Relaxed surfaces of PrGaO3 (R-3c)

Miller indices refer to the conventional cell with roughly a = 5.5 Å, c = 13.2 Å. A slab's termination, or an adsorbate's site, needn't be the most stable one. Unless it was free, the lattice is the bulk crystal's, which may come from another functional.

A (12-32) slab (12 Ga, 36 O and 12 Pr atoms), relaxed in r2SCAN:
60
Lattice="7.7459 0 0 -3.689 8.6032 0 0 0 26.0171" pbc="T T F"
O -0.718 7.585 7.308
Pr 2.161 0.976 7.966
O 4.248 5.25 8.217
O 3.668 2.538 8.644
O 0.388 2.848 8.714
Ga 0.194 7.039 8.731
Ga 3.881 6.862 8.875
O 2 6.749 8.972
Pr 5.89 3.909 9.216
O -3.199 8.547 9.186
Pr 2.203 4.27 9.511
O -0.066 8.535 9.862
O -0.439 5.751 9.951
O 5.884 1.592 10.171
Ga 0.048 1.78 10.332
Ga 3.953 1.773 10.415
O 1.962 1.835 10.705
O 4.009 6.508 10.74
O 4.234 3.666 10.992
Pr -1.833 7.806 11.348
Pr 2.089 7.918 11.281
O -0.207 3.39 11.481
O 1.957 5.031 11.8
O -0.163 0.692 12.025
Ga 0.026 5.219 12.024
Ga 3.934 5.223 12.145
O 4.071 1.226 12.308
O -1.88 5.407 12.419
O 0.324 7.079 12.591
Pr 1.893 2.625 13.006
Pr 5.853 2.688 13.011
O 3.733 6.838 13.426
O -1.809 8.509 13.598
O 3.675 4.087 13.709
Ga 3.812 0.091 13.872
Ga -0.026 0.095 13.994
O 0.163 4.621 13.993
O 5.789 0.282 14.217
O 0.207 1.923 14.536
Pr 1.968 5.998 14.736
Pr -1.856 6.11 14.67
O 3.512 1.647 15.025
O 5.784 3.479 15.312
O 0.048 7.409 15.277
Ga 3.793 3.54 15.602
Ga -0.048 3.534 15.685
O 1.861 3.722 15.846
O -3.25 8.166 16.066
O 4.123 5.381 16.155
Pr 5.543 1.043 16.506
Pr 1.856 1.404 16.801
O -0.49 5.37 16.831
O 2.057 7.167 17.045
Ga 0.175 7.054 17.142
O -0.388 2.466 17.303
Ga 3.863 6.878 17.286
O 4.078 2.776 17.373
O 3.498 0.063 17.8
Pr 5.585 4.338 18.051
O 4.775 6.331 18.709

A (02-21) slab (20 Ga, 60 O and 20 Pr atoms), relaxed in r2SCAN:
100
Lattice="5.5204 0 0 0 17.889 0 0 0 27.3207" pbc="T T F"
O 2.511 2.848 7.901
O 0.889 7.839 8.04
O 3.601 16.727 8.001
Pr 0.235 3.117 8.127
O 4.237 5.112 8.339
Ga 5.504 6.399 8.577
O 1.087 14.453 8.572
Ga 2.714 15.267 8.611
O 0.37 0.788 8.934
Pr 2.775 0.753 9.034
Pr 5.495 9.737 9.028
O 3.214 9.457 9.071
O 1.336 5.214 9.163
Ga 2.899 4.063 9.402
O 4.093 14.257 9.365
O 1.318 11.659 9.621
Ga 0.122 13.117 9.602
O 4.294 2.81 9.944
Pr 5.387 16.292 9.885
Pr 2.598 7.385 10.031
O 4.984 7.11 10.257
O 2.242 16.176 10.26
O 1.428 2.901 10.407
O 4.259 11.818 10.371
Ga 2.757 10.585 10.545
Ga 0.043 1.54 10.779
O 4.068 0.314 10.985
O 1.227 9.256 10.964
O 3.185 4.865 11.224
Pr 0.047 4.807 11.4
O 0.497 13.69 11.381
Pr 2.877 13.734 11.401
O 1.383 0.445 11.631
O 4.058 9.363 11.651
Ga 5.481 8.075 11.945
Ga 2.81 16.997 11.941
O 4.347 15.757 12.056
O 1.491 6.836 12.151
Pr 2.783 2.429 12.398
Pr 5.509 11.311 12.403
O 2.375 11.39 12.38
O 5.158 2.355 12.525
O 4.241 6.918 12.91
O 1.58 15.855 12.915
Ga 2.787 5.665 13.047
Ga 0.077 14.625 13.046
O 1.371 4.36 13.321
O 4.12 13.336 13.419
O 0.448 8.891 13.66
Pr 2.816 8.891 13.66
Pr 0.122 17.836 13.66
O 3.278 17.836 13.66
O 4.12 4.447 13.902
O 1.371 13.423 13.999
Ga 0.077 3.158 14.275
Ga 2.787 12.118 14.274
O 1.58 1.928 14.406
O 4.241 10.864 14.411
O 5.158 15.427 14.796
O 2.375 6.393 14.941
Pr 5.509 6.472 14.917
Pr 2.783 15.354 14.923
O 1.491 10.946 15.17
O 4.347 2.026 15.265
Ga 2.81 0.786 15.38
Ga 5.481 9.708 15.376
O 4.058 8.42 15.67
O 1.383 17.338 15.69
Pr 2.877 4.049 15.92
O 0.497 4.092 15.939
Pr 0.047 12.976 15.921
O 3.185 12.918 16.096
O 4.068 17.468 16.336
O 1.227 8.526 16.357
Ga 0.043 16.243 16.541
Ga 2.757 7.198 16.776
O 4.259 5.965 16.949
O 1.428 14.882 16.914
O 2.242 1.607 17.061
O 4.984 10.673 17.064
Pr 2.598 10.398 17.289
Pr 5.387 1.49 17.436
O 4.294 14.973 17.376
Ga 0.122 4.666 17.718
O 1.318 6.124 17.7
Ga 2.899 13.72 17.918
O 4.093 3.526 17.956
O 3.214 8.326 18.249
O 1.336 12.569 18.157
Pr 5.495 8.046 18.292
Pr 2.775 17.029 18.287
O 0.37 16.995 18.387
Ga 2.714 2.516 18.71
O 1.087 3.33 18.749
Ga 5.504 11.384 18.744
O 4.237 12.671 18.982
Pr 0.235 14.666 19.194
O 3.601 1.056 19.32
O 0.889 9.944 19.281
O 2.511 14.935 19.419
